Relaxed surfaces of GaSbTe (Pnma)

Miller indices refer to the conventional cell with roughly a = 7.5 Å, b = 4.1 Å, c = 12.1 Å. A slab's termination, or an adsorbate's site, needn't be the most stable one. Unless it was free, the lattice is the bulk crystal's, which may come from another functional.

A (001) slab (4 Ga, 4 Sb and 4 Te atoms), relaxed in r2SCAN+rVV10:
12
Lattice="4.1341 0 0 0 7.5363 0 0 0 23.8069" pbc="T T F"
Te 3.101 3.532 7.152
Sb 1.034 7.535 7.872
Ga 1.034 4.926 8.122
Ga 3.101 2.612 9.706
Sb 3.101 7.525 9.857
Te 1.034 4.015 10.684
Te 1.034 0.247 13.123
Sb 3.101 3.757 13.95
Ga 3.101 6.38 14.101
Ga 1.034 1.157 15.685
Sb 1.034 3.766 15.935
Te 3.101 7.3 16.655
